Relaxed structures: Fm-3m Li2O(111) on I-4m2 KGa3(110)

7 cells of Li2O(111) on 1 of KGa3(110), with [12-3] along [1-11]; the film is strained by +2.3% and −0.9% in the plane and −0.2% along its normal. The learned potential PET-MAD placed the film on the substrate, for up to three pairs of terminations. DFT then relaxed up to 6 Å on each side of the interface, with the rest of the substrate held and the rest of the film rigid, and the same atoms of each slab alone.

The interface (54 Ga, 18 K, 98 Li and 49 O atoms), relaxed in r2SCAN+rVV10:
219
Lattice="8.5341 0 0 -4.0594 7.5069 0 0 0 57.6" pbc="T T F"
K -1.432 3.016 6.566
Ga 2.196 0.124 7.542
Ga 2.159 7.235 7.45
Ga 0.026 6.04 7.744
Ga 4.368 1.302 7.865
K 2.415 3.863 8.314
Ga 4.397 7.477 8.466
Ga 5.408 2.884 9.633
Ga -0.919 4.568 9.618
Ga 5.257 5.585 9.915
Ga -0.751 1.894 9.957
K 2.703 1.007 10.946
K 1.716 6.513 10.916
Ga 0.166 3.353 11.721
Ga 4.308 4.159 11.706
Ga 6.203 2.437 12.153
Ga -1.728 5.07 12.153
K 0 0 13.053
Ga 2.237 3.753 13.053
Ga 5.281 0.891 13.952
Ga -0.807 6.615 13.952
Ga 2.897 1.803 14.391
Ga 1.578 5.704 14.391
K -0.475 2.826 15.237
K 4.949 4.68 15.237
Ga 2.03 0.348 16.084
Ga 2.445 7.159 16.084
Ga 4.569 1.316 16.522
Ga -0.094 6.191 16.522
Ga 0 0 17.422
K 2.237 3.753 17.422
Ga 5.49 2.862 18.322
Ga -1.016 4.645 18.322
Ga -0.659 1.951 18.76
Ga 5.134 5.556 18.76
K 2.712 0.927 19.607
K 1.763 6.58 19.607
Ga 0.208 3.406 20.454
Ga 4.267 4.101 20.454
Ga 6.203 2.437 20.892
Ga -1.728 5.07 20.892
K 0 0 21.792
Ga 2.237 3.753 21.792
Ga 5.281 0.891 22.692
Ga -0.807 6.615 22.692
Ga 2.897 1.803 23.13
Ga 1.578 5.704 23.13
K -0.475 2.826 23.977
K 4.949 4.68 23.977
Ga 2.03 0.348 24.824
Ga 2.445 7.159 24.824
Ga 4.569 1.316 25.262
Ga -0.094 6.191 25.262
Ga 0 0 26.162
K 2.237 3.753 26.162
Ga 5.494 2.879 27.045
Ga -0.987 4.588 27.012
Ga -0.578 1.999 27.52
Ga 5.114 5.517 27.491
K 2.727 0.876 28.226
K 1.799 6.586 28.376
Ga 0.272 3.478 29.319
Ga 4.231 4.036 29.257
Ga 6.27 2.381 29.543
Ga -1.715 5.112 29.482
K 0.098 0.071 30.626
Ga 2.23 3.832 30.872
Ga -0.75 6.637 31.238
Ga 5.467 0.804 31.362
Ga 3.138 1.58 31.568
Ga 1.524 5.917 32.231
K 5.573 4.078 32.306
Li 2.244 3.833 33.833
Li 7.03 0.052 33.903
Li -0.452 6.332 33.937
Li 1.521 0.912 34.036
Li 4.546 1.877 34.055
Li -0.84 3.003 34.157
O 1.569 5.899 34.262
Li 5.243 5.291 34.463
O 4.008 3.779 34.729
O 6.391 1.632 34.787
O 0.932 2.678 34.771
O -1.502 4.818 34.763
O 4.662 7.011 34.775
O 3.284 0.544 34.852
Li 3.266 5.564 35.232
Li 5.111 0.151 35.322
Li 0.386 4.512 35.257
Li -0.312 1.248 35.446
Li 2.739 2.317 35.441
Li 5.803 3.341 35.417
Li -2.005 6.721 35.491
Li 6.356 1.593 36.719
Li 0.903 2.721 36.709
Li 3.972 3.799 36.688
Li -1.461 4.818 36.695
Li 4.629 6.95 36.717
Li 3.318 0.567 36.759
Li 1.579 5.902 36.904
O 3.377 5.551 37.349
O 5.109 0.157 37.375
O -0.365 1.258 37.4
O 2.723 2.339 37.4
O 5.789 3.402 37.386
O 0.356 4.501 37.357
O -2.058 6.612 37.403
Li 1.443 0.898 38.028
Li 4.538 1.997 38.036
Li -0.931 3.037 38.031
Li 2.167 4.083 38.046
Li 5.237 5.183 38.032
Li -0.27 6.258 38.049
Li 2.866 7.356 38.052
Li 5.08 0.179 39.351
Li -0.377 1.252 39.351
Li 2.701 2.324 39.351
Li 5.778 3.397 39.351
Li 0.322 4.469 39.351
Li 3.399 5.542 39.351
Li -2.057 6.614 39.351
O 1.442 0.894 40.009
O 4.519 1.967 40.009
O -0.937 3.039 40.009
O 2.14 4.112 40.009
O 5.218 5.184 40.009
O -0.239 6.256 40.009
O 2.839 7.329 40.009
Li 3.261 0.537 40.667
Li 6.338 1.609 40.667
Li 0.882 2.682 40.667
Li 3.959 3.754 40.667
Li -1.497 4.827 40.667
Li 1.58 5.899 40.667
Li 4.658 6.971 40.667
Li 1.442 0.894 41.982
Li 4.519 1.967 41.982
Li -0.937 3.039 41.982
Li 2.14 4.112 41.982
Li 5.218 5.184 41.982
Li -0.239 6.256 41.982
Li 2.839 7.329 41.982
O 3.261 0.537 42.64
O 6.338 1.609 42.64
O 0.882 2.682 42.64
O 3.959 3.754 42.64
O -1.497 4.827 42.64
O 1.58 5.899 42.64
O 4.658 6.971 42.64
Li 5.08 0.179 43.298
Li -0.377 1.252 43.298
Li 2.701 2.324 43.298
Li 5.778 3.397 43.298
Li 0.322 4.469 43.298
Li 3.399 5.542 43.298
Li -2.057 6.614 43.298
Li 3.261 0.537 44.613
Li 6.338 1.609 44.613
Li 0.882 2.682 44.613
Li 3.959 3.754 44.613
Li -1.497 4.827 44.613
Li 1.58 5.899 44.613
Li 4.658 6.971 44.613
O 5.08 0.179 45.271
O -0.377 1.252 45.271
O 2.701 2.324 45.271
O 5.778 3.397 45.271
O 0.322 4.469 45.271
O 3.399 5.542 45.271
O -2.057 6.614 45.271
Li 1.442 0.894 45.929
Li 4.519 1.967 45.929
Li -0.937 3.039 45.929
Li 2.14 4.112 45.929
Li 5.218 5.184 45.929
Li -0.239 6.256 45.929
Li 2.839 7.329 45.929
Li 5.071 0.174 47.23
Li -0.385 1.246 47.23
Li 2.692 2.319 47.23
Li 5.77 3.391 47.23
Li 0.313 4.464 47.23
Li 3.391 5.536 47.23
Li -2.066 6.608 47.23
O 1.436 0.888 47.875
O 4.514 1.961 47.875
O -0.943 3.033 47.875
O 2.135 4.106 47.875
O 5.212 5.178 47.875
O -0.244 6.25 47.875
O 2.833 7.323 47.875
Li 3.245 0.527 48.53
Li 6.323 1.599 48.53
Li 0.866 2.672 48.53
Li 3.944 3.744 48.53
Li -1.513 4.816 48.53
Li 1.565 5.889 48.53
Li 4.643 6.961 48.53
Li 1.422 0.883 49.836
Li 4.499 1.956 49.836
Li -0.957 3.028 49.836
Li 2.12 4.1 49.836
Li 5.198 5.173 49.836
Li -0.259 6.245 49.836
Li 2.819 7.317 49.836
O 3.236 0.521 50.492
O 6.313 1.593 50.492
O 0.857 2.665 50.492
O 3.934 3.738 50.492
O -1.522 4.81 50.492
O 1.555 5.883 50.492
O 4.633 6.955 50.492
Li 5.042 0.157 51.115
Li -0.414 1.229 51.115
Li 2.663 2.301 51.115
Li 5.741 3.374 51.115
Li 0.284 4.446 51.115
Li 3.362 5.519 51.115
Li -2.095 6.591 51.115

The strained slab of Fm-3m Li2O(111) alone (98 Li and 49 O atoms), relaxed in r2SCAN+rVV10:
147
Lattice="8.5341 0 0 -4.0594 7.5069 0 0 0 30.24" pbc="T T F"
Li 1.501 0.92 6.647
Li 4.579 1.993 6.647
Li -0.878 3.065 6.647
Li 2.2 4.138 6.647
Li 5.277 5.21 6.647
Li -0.179 6.282 6.647
Li 2.898 7.355 6.647
O 3.311 0.556 7.268
O 6.388 1.629 7.268
O 0.932 2.701 7.268
O 4.009 3.773 7.268
O -1.447 4.846 7.268
O 1.63 5.918 7.268
O 4.708 6.991 7.268
Li 5.125 0.197 7.926
Li -0.332 1.27 7.926
Li 2.746 2.342 7.926
Li 5.824 3.414 7.926
Li 0.367 4.487 7.926
Li 3.445 5.559 7.926
Li -2.012 6.632 7.926
Li 3.297 0.551 9.23
Li 6.374 1.623 9.23
Li 0.918 2.696 9.23
Li 3.995 3.768 9.23
Li -1.461 4.841 9.23
Li 1.617 5.913 9.23
Li 4.694 6.986 9.23
O 5.113 0.192 9.884
O -0.344 1.264 9.884
O 2.734 2.336 9.884
O 5.812 3.409 9.884
O 0.355 4.481 9.884
O 3.433 5.553 9.884
O -2.024 6.626 9.884
Li 1.472 0.905 10.53
Li 4.55 1.978 10.53
Li -0.907 3.05 10.53
Li 2.171 4.123 10.53
Li 5.248 5.195 10.53
Li -0.208 6.267 10.53
Li 2.869 7.34 10.53
Li 5.101 0.187 11.83
Li -0.355 1.259 11.83
Li 2.722 2.332 11.83
Li 5.8 3.404 11.83
Li 0.343 4.476 11.83
Li 3.421 5.549 11.83
Li -2.036 6.621 11.83
O 1.463 0.902 12.487
O 4.541 1.974 12.487
O -0.916 3.047 12.487
O 2.162 4.119 12.487
O 5.24 5.191 12.487
O -0.217 6.264 12.487
O 2.861 7.336 12.487
Li 3.282 0.544 13.145
Li 6.36 1.617 13.145
Li 0.903 2.689 13.145
Li 3.981 3.761 13.145
Li -1.476 4.834 13.145
Li 1.602 5.906 13.145
Li 4.679 6.979 13.145
Li 1.463 0.902 14.461
Li 4.541 1.974 14.461
Li -0.916 3.047 14.461
Li 2.162 4.119 14.461
Li 5.24 5.191 14.461
Li -0.217 6.264 14.461
Li 2.861 7.336 14.461
O 3.282 0.544 15.118
O 6.36 1.617 15.118
O 0.903 2.689 15.118
O 3.981 3.761 15.118
O -1.476 4.834 15.118
O 1.602 5.906 15.118
O 4.679 6.979 15.118
Li 5.101 0.187 15.776
Li -0.355 1.259 15.776
Li 2.722 2.332 15.776
Li 5.8 3.404 15.776
Li 0.343 4.476 15.776
Li 3.421 5.549 15.776
Li -2.036 6.621 15.776
Li 3.282 0.544 17.092
Li 6.36 1.617 17.092
Li 0.903 2.689 17.092
Li 3.981 3.761 17.092
Li -1.476 4.834 17.092
Li 1.602 5.906 17.092
Li 4.679 6.979 17.092
O 5.101 0.187 17.75
O -0.355 1.259 17.75
O 2.722 2.332 17.75
O 5.8 3.404 17.75
O 0.343 4.476 17.75
O 3.421 5.549 17.75
O -2.036 6.621 17.75
Li 1.463 0.902 18.407
Li 4.541 1.974 18.407
Li -0.916 3.047 18.407
Li 2.162 4.119 18.407
Li 5.24 5.191 18.407
Li -0.217 6.264 18.407
Li 2.861 7.336 18.407
Li 5.093 0.181 19.709
Li -0.364 1.254 19.709
Li 2.714 2.326 19.709
Li 5.791 3.399 19.709
Li 0.335 4.471 19.709
Li 3.412 5.543 19.709
Li -2.044 6.616 19.709
O 1.458 0.896 20.354
O 4.535 1.968 20.354
O -0.921 3.041 20.354
O 2.156 4.113 20.354
O 5.234 5.185 20.354
O -0.223 6.258 20.354
O 2.855 7.33 20.354
Li 3.267 0.534 21.008
Li 6.345 1.607 21.008
Li 0.888 2.679 21.008
Li 3.965 3.751 21.008
Li -1.491 4.824 21.008
Li 1.587 5.896 21.008
Li 4.664 6.969 21.008
Li 1.443 0.89 22.314
Li 4.521 1.963 22.314
Li -0.936 3.035 22.314
Li 2.142 4.108 22.314
Li 5.219 5.18 22.314
Li -0.237 6.253 22.314
Li 2.84 7.325 22.314
O 3.257 0.528 22.971
O 6.335 1.6 22.971
O 0.878 2.673 22.971
O 3.956 3.745 22.971
O -1.501 4.818 22.971
O 1.577 5.89 22.971
O 4.655 6.962 22.971
Li 5.064 0.164 23.593
Li -0.393 1.236 23.593
Li 2.685 2.309 23.593
Li 5.763 3.381 23.593
Li 0.306 4.454 23.593
Li 3.383 5.526 23.593
Li -2.073 6.598 23.593
